Relaxed structures from a DFT study of Ti on B's site at the intrinsic stacking fault on (111) in BN (F-43m)

They can include metastable forms and reference structures, such as a clean host or a free molecule. Learned potentials proposed many of the starting structures, and made any amorphous part.

A guest at one site (B131N132Ti, charge +1), relaxed in r2SCAN:
264
Lattice="7.6573 -4.4209 0 0 8.8419 0 0 0 22.9619" pbc="T T T"
N 3.83 -2.211 1.542
N 6.382 -2.211 1.542
N 0.001 0 1.542
N 2.553 0 1.542
N 5.106 0 1.542
N 1.277 2.21 1.542
N 3.829 2.21 1.542
N 6.382 2.21 1.542
N 0.001 4.42 1.542
N 2.553 4.421 1.542
N 5.106 4.42 1.542
N 1.277 6.631 1.542
B 5.106 -2.948 2.059
B 1.277 -0.737 2.059
B 3.83 -0.737 2.059
B 6.382 -0.737 2.059
B 0.001 1.473 2.059
B 2.553 1.473 2.06
B 5.106 1.473 2.059
B 1.277 3.684 2.059
B 3.829 3.684 2.059
B 6.382 3.684 2.059
B 0.001 5.894 2.059
B 2.553 5.895 2.059
N 5.106 -2.948 3.622
N 1.277 -0.737 3.623
N 3.829 -0.737 3.623
N 6.382 -0.738 3.623
N 0.001 1.473 3.623
N 2.553 1.473 3.624
N 5.105 1.473 3.623
N 1.277 3.683 3.623
N 3.829 3.683 3.623
N 6.381 3.683 3.623
N 0.001 5.894 3.622
N 2.553 5.895 3.623
B 6.382 -3.685 4.137
B 2.553 -1.473 4.138
B 5.106 -1.474 4.137
B 1.277 0.737 4.138
B 3.829 0.737 4.138
B 6.382 0.736 4.137
B 0.002 2.946 4.138
B 2.553 2.947 4.138
B 5.105 2.946 4.138
B 1.277 5.157 4.137
B 3.829 5.157 4.137
B 0.001 7.368 4.137
N 6.382 -3.684 5.703
N 2.553 -1.473 5.706
N 5.106 -1.474 5.703
N 1.277 0.737 5.707
N 3.829 0.737 5.707
N 6.382 0.736 5.703
N 0.002 2.946 5.706
N 2.553 2.946 5.707
N 5.105 2.946 5.706
N 1.277 5.157 5.703
N 3.829 5.157 5.703
N 0.001 7.368 5.703
B 3.83 -2.212 6.216
B 6.381 -2.21 6.216
B 2.553 0.001 6.22
B 5.107 -0.001 6.217
B 1.279 2.209 6.22
B 3.828 2.209 6.22
B 6.383 2.21 6.216
B 0 4.421 6.216
B 2.553 4.422 6.217
B 5.106 4.421 6.216
B 1.277 6.63 6.216
B 0 8.841 6.217
N 6.38 -2.21 7.784
N 2.553 0.001 7.798
N 5.107 -0.001 7.786
N 7.656 0.001 7.784
N 1.279 2.209 7.798
N 3.828 2.209 7.798
N 6.384 2.211 7.784
N 2.553 4.422 7.786
N 5.108 4.421 7.784
N 7.656 4.42 7.786
N 1.277 6.629 7.784
N 3.829 6.629 7.784
B 5.106 -2.948 8.296
B 7.65 -2.947 8.294
B 3.833 -0.744 8.294
B 6.383 -0.738 8.299
B 2.553 1.473 8.308
B 5.113 1.474 8.294
B 1.273 3.69 8.294
B 3.834 3.69 8.294
B 6.381 3.683 8.299
B 0.001 5.894 8.296
B 2.553 5.895 8.299
B 1.274 8.098 8.294
N 5.106 -2.948 9.868
N 7.641 -2.947 9.859
N 3.838 -0.752 9.859
N 6.386 -0.739 9.875
N 2.553 1.473 9.939
N 5.123 1.474 9.859
N 1.268 3.698 9.859
N 3.838 3.698 9.859
N 6.378 3.681 9.875
N 0.001 5.894 9.868
N 2.553 5.898 9.875
N 1.269 8.09 9.859
B 2.553 -1.475 10.389
B 5.118 -1.487 10.393
B 1.213 0.7 10.362
B 3.893 0.7 10.362
B 6.399 0.733 10.393
B 0 2.947 10.389
B 5.106 2.947 10.389
B 7.646 2.934 10.393
B 2.553 3.02 10.362
B 1.272 5.174 10.393
B 3.835 5.174 10.393
B 6.365 5.153 10.393
N 1.053 0.607 11.903
N 4.054 0.607 11.903
N 2.553 3.206 11.903
N 2.553 -1.463 11.978
N 5.135 -1.507 11.984
N 6.425 0.727 11.984
N 0.01 2.941 11.978
N 5.096 2.941 11.978
N 7.629 2.914 11.984
N 6.339 5.148 11.984
N 1.263 5.199 11.984
N 3.843 5.199 11.984
Ti 2.553 1.473 12.442
B 7.584 -2.963 12.514
B 5.106 -2.948 12.52
B 3.88 -0.794 12.514
B 6.395 -0.745 12.517
B 5.18 1.458 12.514
B 6.369 3.676 12.517
B 1.253 3.756 12.514
B 3.853 3.756 12.514
B 0.001 5.894 12.52
B 2.553 5.909 12.517
B 1.227 8.048 12.514
N 7.652 -2.952 14.093
N 5.106 -2.948 14.097
N 3.836 -0.74 14.093
N 6.386 -0.74 14.091
N 5.112 1.469 14.093
N 1.278 3.691 14.093
N 3.829 3.691 14.093
N 6.377 3.681 14.091
N 0.001 5.894 14.097
N 2.553 5.899 14.091
N 1.27 8.102 14.093
N 2.553 1.473 14.279
B 5.114 -1.479 14.629
B 7.656 -1.473 14.624
B 6.39 0.732 14.629
B 5.108 2.948 14.624
B 7.65 2.942 14.629
B 1.277 5.167 14.629
B 3.83 5.167 14.629
B 6.374 5.153 14.629
B 2.553 7.365 14.624
B 1.248 0.72 14.67
B 3.858 0.72 14.67
B 2.553 2.98 14.67
N 2.553 -1.472 16.179
N 5.109 -1.475 16.182
N 1.262 0.727 16.206
N 3.845 0.727 16.206
N 6.385 0.734 16.182
N 0.002 2.946 16.179
N 5.104 2.946 16.179
N 7.654 2.946 16.182
N 2.553 2.965 16.206
N 1.278 5.161 16.182
N 3.829 5.161 16.182
N 6.379 5.155 16.182
B 3.831 -2.209 16.709
B 6.382 -2.213 16.709
B 2.553 -0.006 16.719
B 5.115 -0.006 16.722
B 1.272 2.213 16.719
B 3.834 2.213 16.719
B 6.381 2.208 16.709
B 0.003 4.421 16.709
B 2.553 4.432 16.722
B 5.104 4.421 16.709
B 7.649 4.415 16.722
B 1.275 6.633 16.709
N 3.83 -2.21 18.263
N 6.383 -2.212 18.263
N 2.553 -0.002 18.267
N 5.11 -0.003 18.27
N 1.276 2.211 18.267
N 3.831 2.211 18.267
N 6.381 2.209 18.263
N 0.002 4.42 18.263
N 2.553 4.426 18.27
N 5.104 4.42 18.263
N 7.653 4.418 18.27
N 1.277 6.632 18.263
B 5.106 -2.948 18.787
B 7.656 -2.949 18.791
B 3.831 -0.738 18.791
B 6.384 -0.739 18.791
B 2.553 1.473 18.791
B 5.107 1.472 18.791
B 1.277 3.686 18.791
B 3.83 3.686 18.791
B 6.379 3.682 18.791
B 0.001 5.894 18.787
B 2.553 5.897 18.791
B 1.275 8.104 18.791
N 5.106 -2.948 20.343
N 1.277 -0.737 20.345
N 3.83 -0.737 20.345
N 6.383 -0.738 20.345
N 0 1.473 20.345
N 2.553 1.473 20.344
N 5.106 1.473 20.345
N 1.277 3.684 20.345
N 3.83 3.684 20.345
N 6.38 3.683 20.345
N 0.001 5.894 20.343
N 2.553 5.896 20.345
B 6.381 -3.685 20.866
B 2.553 -1.474 20.867
B 5.106 -1.474 20.866
B 1.277 0.736 20.867
B 3.83 0.736 20.867
B 6.383 0.736 20.866
B 0.001 2.947 20.867
B 2.553 2.947 20.867
B 5.105 2.947 20.867
B 1.277 5.158 20.866
B 3.83 5.158 20.866
B 0 7.367 20.866
N 6.382 -3.685 22.424
N 2.553 -1.474 22.424
N 5.106 -1.474 22.424
N 1.277 0.736 22.424
N 3.83 0.736 22.424
N 6.382 0.736 22.424
N 0.001 2.947 22.424
N 2.553 2.947 22.424
N 5.105 2.947 22.424
N 1.277 5.158 22.424
N 3.83 5.158 22.424
N 0.001 7.368 22.424
B 3.83 -2.211 22.944
B 6.382 -2.211 22.944
B 0.001 -0.001 22.943
B 2.553 0 22.944
B 5.106 -0.001 22.943
B 1.277 2.21 22.944
B 3.829 2.21 22.944
B 6.382 2.21 22.944
B 0.001 4.421 22.944
B 2.553 4.421 22.943
B 5.106 4.421 22.944
B 1.277 6.631 22.944

A guest at one site (B131N132Ti, charge +1), relaxed in r2SCAN:
264
Lattice="7.6573 -4.4209 0 0 8.8419 0 0 0 22.9619" pbc="T T T"
N 3.829 -2.211 1.537
N 6.382 -2.21 1.538
N 0.001 0 1.537
N 2.553 0 1.537
N 5.105 0 1.537
N 1.277 2.21 1.537
N 3.829 2.211 1.538
N 6.382 2.21 1.537
N 0.001 4.421 1.537
N 2.553 4.421 1.537
N 5.106 4.421 1.537
N 1.277 6.631 1.538
B 5.105 -2.947 2.052
B 1.277 -0.737 2.052
B 3.829 -0.737 2.051
B 6.382 -0.737 2.052
B 0.001 1.474 2.052
B 2.553 1.474 2.052
B 5.106 1.474 2.052
B 1.277 3.684 2.051
B 3.829 3.684 2.052
B 6.382 3.684 2.051
B 0.001 5.894 2.052
B 2.553 5.894 2.052
N 5.105 -2.947 3.618
N 1.277 -0.737 3.618
N 3.828 -0.736 3.615
N 6.381 -0.736 3.618
N 0.001 1.474 3.618
N 2.553 1.474 3.618
N 5.106 1.474 3.618
N 1.277 3.683 3.615
N 3.83 3.684 3.618
N 6.383 3.685 3.615
N 0.001 5.894 3.618
N 2.553 5.894 3.618
B 6.382 -3.684 4.129
B 2.553 -1.474 4.129
B 5.103 -1.472 4.128
B 1.277 0.737 4.129
B 3.829 0.737 4.129
B 6.382 0.737 4.131
B 0 2.947 4.129
B 2.553 2.947 4.129
B 5.108 2.949 4.128
B 1.277 5.154 4.128
B 3.829 5.158 4.131
B 0.001 7.368 4.129
N 6.381 -3.683 5.698
N 5.099 -1.47 5.695
N 7.656 -1.474 5.698
N 1.277 0.737 5.702
N 3.83 0.738 5.698
N 6.382 0.737 5.703
N 2.554 2.947 5.698
N 5.112 2.951 5.695
N 1.277 5.151 5.695
N 3.829 5.158 5.703
N 0.001 7.367 5.698
N 2.552 7.367 5.698
B 3.826 -2.21 6.212
B 6.371 -2.204 6.199
B 2.554 -0.001 6.207
B 5.103 0.002 6.212
B 1.277 2.212 6.207
B 3.84 2.217 6.199
B 6.385 2.211 6.212
B 0 4.418 6.212
B 2.554 4.418 6.212
B 5.108 4.423 6.212
B 1.277 6.618 6.199
B -0.001 8.841 6.207
N 6.359 -2.197 7.758
N 2.555 -0.001 7.788
N 5.102 0.005 7.788
N 7.655 -0.006 7.788
N 1.277 2.213 7.788
N 3.852 2.224 7.758
N 6.388 2.211 7.788
N 2.556 4.415 7.788
N 5.109 4.426 7.788
N 7.656 4.42 7.788
N 1.277 6.605 7.758
N 3.823 6.632 7.788
B 7.618 -2.924 8.256
B 3.83 -0.737 8.305
B 6.371 -0.728 8.299
B 2.593 1.497 8.256
B 5.119 1.479 8.299
B 7.656 1.46 8.299
B 1.277 3.685 8.305
B 3.84 3.693 8.299
B 6.381 3.683 8.305
B 2.555 5.881 8.299
B 5.092 5.9 8.299
B 1.277 8.059 8.256
N 7.463 -2.835 9.799
N 2.748 1.586 9.799
N 1.277 7.88 9.799
N 3.824 -0.734 9.882
N 6.356 -0.711 9.881
N 7.648 1.438 9.881
N 5.141 1.483 9.881
N 1.277 3.678 9.882
N 3.855 3.71 9.881
N 6.387 3.687 9.882
N 2.563 5.859 9.881
N 5.07 5.904 9.881
B 5.095 -1.468 10.414
B 7.612 -1.423 10.405
Ti 1.277 0.737 10.433
B 6.382 0.737 10.411
B 3.896 0.751 10.405
B 7.637 2.883 10.405
B 2.599 2.998 10.405
B 5.116 2.953 10.414
B 1.277 5.146 10.414
B 3.829 5.158 10.411
B 6.315 5.172 10.405
B 2.574 7.303 10.405
N 6.379 -3.68 11.993
N 5.102 -1.472 11.991
N 7.653 -1.474 11.993
N 3.832 0.741 11.993
N 6.382 0.737 11.992
N 2.558 2.947 11.993
N 5.109 2.949 11.991
N 1.277 5.154 11.991
N 3.829 5.158 11.992
N 0.003 7.364 11.993
N 2.551 7.364 11.993
N 1.277 0.737 12.233
B 5.097 -2.944 12.531
B 3.832 -0.738 12.529
B 6.374 -0.731 12.531
B 5.114 1.477 12.531
B 1.277 3.687 12.529
B 3.837 3.689 12.531
B 6.379 3.683 12.529
B 0 5.886 12.531
B 2.554 5.886 12.531
B 7.624 -2.928 12.59
B 2.587 1.493 12.59
B 1.277 8.066 12.59
N 5.102 -2.946 14.098
N 7.64 -2.937 14.134
N 3.827 -0.735 14.098
N 6.379 -0.734 14.098
N 2.571 1.484 14.134
N 5.109 1.475 14.098
N 1.277 3.681 14.098
N 3.832 3.687 14.098
N 6.384 3.685 14.098
N 0 5.891 14.098
N 2.554 5.891 14.098
N 1.277 8.084 14.134
B 5.104 -1.473 14.629
B 7.653 -1.465 14.641
B 3.839 0.737 14.641
B 6.382 0.737 14.629
B 5.107 2.948 14.629
B 7.653 2.939 14.641
B 2.558 2.956 14.641
B 1.277 5.156 14.629
B 3.829 5.158 14.629
B 6.372 5.158 14.641
B 2.558 7.36 14.641
B 1.277 0.737 14.652
N 2.557 -1.477 16.188
N 5.106 -1.474 16.182
N 1.277 0.737 16.191
N 3.834 0.735 16.188
N 6.382 0.737 16.182
N 5.105 2.947 16.182
N 7.654 2.944 16.188
N 0 2.952 16.188
N 2.554 2.952 16.188
N 1.277 5.158 16.182
N 3.829 5.158 16.182
N 6.377 5.156 16.188
B 3.831 -2.212 16.71
B 6.38 -2.21 16.71
B 2.556 -0.002 16.712
B 5.108 -0.001 16.71
B 1.277 2.214 16.712
B 3.831 2.211 16.71
B 6.38 2.209 16.71
B 0 4.423 16.71
B 2.553 4.423 16.71
B 5.103 4.42 16.71
B 7.655 4.419 16.712
B 1.277 6.63 16.71
N 3.83 -2.211 18.263
N 6.381 -2.21 18.263
N 0 0 18.263
N 2.554 0 18.263
N 5.107 -0.001 18.263
N 1.277 2.211 18.263
N 3.83 2.211 18.263
N 6.381 2.21 18.263
N 0.001 4.422 18.263
N 2.553 4.422 18.263
N 5.104 4.42 18.263
N 1.277 6.631 18.263
B 5.105 -2.948 18.785
B 1.277 -0.737 18.785
B 3.83 -0.737 18.785
B 6.382 -0.737 18.785
B 0 1.474 18.785
B 2.553 1.474 18.785
B 5.105 1.473 18.785
B 1.277 3.685 18.785
B 3.829 3.684 18.785
B 6.381 3.683 18.785
B 0 5.895 18.785
B 2.553 5.895 18.785
N 5.106 -2.947 20.341
N 1.277 -0.737 20.341
N 3.83 -0.737 20.341
N 6.382 -0.737 20.341
N 0.001 1.474 20.341
N 2.553 1.474 20.341
N 5.105 1.473 20.341
N 1.277 3.684 20.341
N 3.829 3.684 20.341
N 6.381 3.684 20.341
N 0.001 5.895 20.341
N 2.553 5.895 20.341
B 6.382 -3.684 20.861
B 2.553 -1.474 20.861
B 5.106 -1.474 20.861
B 1.277 0.737 20.86
B 3.829 0.737 20.861
B 6.382 0.737 20.861
B 0.001 2.947 20.861
B 2.553 2.947 20.861
B 5.105 2.947 20.861
B 1.277 5.158 20.861
B 3.829 5.158 20.861
B 0.001 7.368 20.861
N 6.382 -3.684 22.42
N 2.553 -1.474 22.42
N 5.106 -1.474 22.42
N 1.277 0.737 22.419
N 3.829 0.737 22.42
N 6.382 0.737 22.42
N 0.001 2.947 22.42
N 2.553 2.947 22.42
N 5.105 2.947 22.42
N 1.277 5.158 22.42
N 3.829 5.158 22.42
N 0.001 7.368 22.42
B 3.829 -2.211 22.937
B 6.382 -2.21 22.937
B 0.001 0 22.936
B 2.553 0 22.936
B 5.106 0 22.937
B 1.277 2.21 22.936
B 3.829 2.21 22.937
B 6.382 2.21 22.937
B 0.001 4.421 22.937
B 2.553 4.421 22.937
B 5.105 4.421 22.937
B 1.277 6.631 22.937

A guest at one site (B131N132Ti, charge +1), relaxed in r2SCAN:
264
Lattice="7.6573 -4.4209 0 0 8.8419 0 0 0 22.9619" pbc="T T T"
N 3.829 -2.211 1.546
N 6.382 -2.211 1.546
N 0 -0.001 1.546
N 2.553 -0.001 1.546
N 5.106 -0.001 1.546
N 1.277 2.21 1.546
N 3.829 2.21 1.546
N 6.381 2.21 1.546
N 0.001 4.42 1.546
N 2.553 4.42 1.546
N 5.105 4.42 1.546
N 1.277 6.631 1.546
B 5.105 -2.948 2.066
B 1.277 -0.737 2.066
B 3.829 -0.738 2.065
B 6.382 -0.738 2.066
B 0.001 1.473 2.066
B 2.553 1.473 2.066
B 5.105 1.473 2.066
B 1.277 3.684 2.065
B 3.829 3.683 2.066
B 6.381 3.683 2.065
B 0 5.894 2.066
B 2.553 5.894 2.066
N 5.106 -2.948 3.626
N 1.277 -0.737 3.626
N 3.829 -0.738 3.626
N 6.382 -0.738 3.626
N 0.001 1.473 3.626
N 2.553 1.473 3.626
N 5.105 1.473 3.626
N 1.277 3.684 3.626
N 3.829 3.683 3.626
N 6.381 3.683 3.626
N 0 5.894 3.626
N 2.553 5.894 3.626
B 6.382 -3.685 4.143
B 2.553 -1.474 4.143
B 5.106 -1.475 4.143
B 1.277 0.736 4.143
B 3.829 0.736 4.143
B 6.382 0.736 4.143
B 0.001 2.947 4.143
B 2.553 2.947 4.143
B 5.105 2.946 4.143
B 1.277 5.157 4.143
B 3.829 5.157 4.143
B 0.001 7.368 4.143
N 6.382 -3.685 5.707
N 2.553 -1.474 5.707
N 5.106 -1.475 5.707
N 1.277 0.736 5.708
N 3.829 0.736 5.707
N 6.382 0.736 5.706
N 0.001 2.946 5.707
N 2.553 2.946 5.707
N 5.105 2.946 5.707
N 1.277 5.158 5.707
N 3.829 5.157 5.706
N 0.001 7.368 5.707
B 3.829 -2.211 6.221
B 6.382 -2.212 6.222
B 0.001 -0.001 6.222
B 2.553 -0.001 6.222
B 5.106 -0.001 6.221
B 1.277 2.21 6.222
B 3.828 2.209 6.222
B 6.381 2.21 6.221
B 0 4.42 6.221
B 2.553 4.42 6.221
B 5.105 4.42 6.221
B 1.277 6.632 6.222
N 3.829 -2.211 7.787
N 6.383 -2.212 7.79
N 0.001 0 7.791
N 2.553 0 7.791
N 5.105 -0.001 7.787
N 1.277 2.209 7.791
N 3.828 2.209 7.79
N 6.382 2.21 7.787
N 0 4.42 7.787
N 2.553 4.42 7.787
N 5.105 4.42 7.787
N 1.277 6.632 7.79
B 5.105 -2.948 8.3
B 1.277 -0.736 8.303
B 3.83 -0.738 8.3
B 6.381 -0.737 8.3
B 0.002 1.472 8.303
B 2.552 1.472 8.303
B 5.106 1.473 8.3
B 1.277 3.685 8.3
B 3.83 3.684 8.3
B 6.38 3.683 8.3
B 0 5.893 8.3
B 2.553 5.893 8.3
N 5.104 -2.947 9.868
N 1.277 -0.735 9.881
N 3.832 -0.739 9.868
N 6.38 -0.737 9.868
N 0.002 1.472 9.881
N 2.551 1.472 9.881
N 5.107 1.473 9.868
N 1.277 3.686 9.868
N 3.83 3.684 9.868
N 6.379 3.682 9.868
N 0 5.892 9.868
N 2.553 5.892 9.868
B 5.106 -1.475 10.387
B 1.277 0.736 10.392
B 3.837 0.733 10.382
B 6.382 0.736 10.385
B 5.105 2.946 10.387
B 7.651 2.941 10.382
B -0.001 2.955 10.382
B 2.554 2.955 10.382
B 1.277 5.158 10.387
B 3.829 5.157 10.385
B 6.374 5.154 10.382
B 2.56 7.362 10.382
N 5.103 -1.473 11.976
N 7.651 -1.458 11.959
N 1.277 0.736 12.04
N 3.847 0.734 11.959
N 6.382 0.736 11.969
N 5.108 2.948 11.976
N 7.647 2.932 11.959
N 2.56 2.963 11.959
N 1.277 5.154 11.976
N 3.829 5.157 11.969
N 6.364 5.155 11.959
N 2.563 7.353 11.959
B 7.592 -2.91 12.463
B 3.831 -0.738 12.493
B 6.37 -0.724 12.497
B 2.618 1.511 12.463
B 5.122 1.476 12.497
B 7.652 1.457 12.497
B 1.277 3.685 12.493
B 3.84 3.697 12.497
B 6.38 3.682 12.493
B 2.559 5.878 12.497
B 5.088 5.897 12.497
B 1.277 8.029 12.463
N 7.431 -2.817 14.004
N 2.78 1.604 14.004
N 1.277 7.843 14.004
N 3.821 -0.733 14.08
N 6.353 -0.705 14.087
N 7.644 1.432 14.087
N 5.148 1.481 14.087
N 1.277 3.674 14.08
N 3.858 3.716 14.087
N 6.39 3.688 14.08
N 2.567 5.853 14.087
N 5.063 5.902 14.087
Ti 1.277 0.736 14.519
B 5.094 -1.468 14.616
B 7.611 -1.416 14.613
B 3.904 0.748 14.613
B 6.382 0.736 14.619
B 7.631 2.876 14.613
B 2.6 3.005 14.613
B 5.117 2.953 14.616
B 1.277 5.144 14.616
B 3.829 5.157 14.619
B 6.307 5.169 14.613
B 2.58 7.297 14.613
N 5.103 -1.473 16.178
N 7.653 -1.471 16.178
N 3.835 0.739 16.178
N 6.382 0.736 16.184
N 5.108 2.948 16.178
N 2.558 2.95 16.178
N 1.277 5.154 16.178
N 3.829 5.157 16.184
N 6.376 5.16 16.178
N 0 7.361 16.178
N 2.554 7.361 16.178
N 1.277 0.736 16.363
B 6.376 -2.208 16.709
B 5.111 -0.002 16.713
B 7.656 0.005 16.713
B 3.835 2.213 16.709
B 6.377 2.205 16.713
B 2.554 4.426 16.713
B 5.099 4.419 16.713
B 1.277 6.624 16.709
B 3.834 6.626 16.713
B 2.577 -0.015 16.751
B 1.277 2.238 16.751
B 7.633 4.406 16.751
N 3.831 -2.212 18.267
N 6.381 -2.211 18.264
N 2.568 -0.01 18.289
N 5.107 -0.002 18.267
N 1.277 2.228 18.289
N 3.829 2.21 18.264
N 6.379 2.209 18.267
N 0.001 4.423 18.267
N 2.553 4.423 18.267
N 5.103 4.419 18.267
N 7.642 4.411 18.289
N 1.277 6.63 18.264
B 7.653 -2.945 18.802
B 3.838 -0.743 18.805
B 6.383 -0.737 18.793
B 2.558 1.476 18.802
B 5.106 1.471 18.793
B 7.656 1.474 18.793
B 1.277 3.694 18.805
B 3.828 3.684 18.793
B 6.373 3.678 18.805
B 2.554 5.895 18.793
B 5.105 5.892 18.793
B 1.277 8.099 18.802
N 5.106 -2.949 20.347
N 6.383 -0.738 20.347
N 5.105 1.472 20.347
N 3.828 3.683 20.347
N 0 5.895 20.347
N 2.553 5.895 20.347
N 3.834 -0.74 20.353
N -0.001 1.474 20.351
N 2.554 1.474 20.351
N 1.277 3.688 20.353
N 6.377 3.681 20.353
N 1.277 8.103 20.351
B 2.555 -1.475 20.875
B 5.108 -1.476 20.875
B 1.277 0.736 20.874
B 3.831 0.735 20.875
B 6.382 0.736 20.872
B 0 2.949 20.875
B 2.553 2.949 20.875
B 5.103 2.945 20.875
B 7.656 2.945 20.875
B 1.277 5.16 20.875
B 3.829 5.157 20.872
B 6.38 5.156 20.875
N 6.381 -3.685 22.429
N 2.553 -1.475 22.429
N 5.107 -1.475 22.429
N 1.277 0.736 22.428
N 3.83 0.736 22.429
N 6.382 0.736 22.427
N 0 2.947 22.429
N 2.553 2.947 22.429
N 5.104 2.946 22.429
N 1.277 5.159 22.429
N 3.829 5.157 22.427
N 0 7.367 22.429
B 3.83 -2.211 22.95
B 6.382 -2.211 22.951
B 0 -0.001 22.95
B 2.553 -0.001 22.95
B 5.106 -0.001 22.95
B 1.277 2.21 22.95
B 3.829 2.21 22.951
B 6.381 2.209 22.95
B 0.001 4.421 22.95
B 2.553 4.421 22.95
B 5.105 4.42 22.95
B 1.277 6.631 22.951
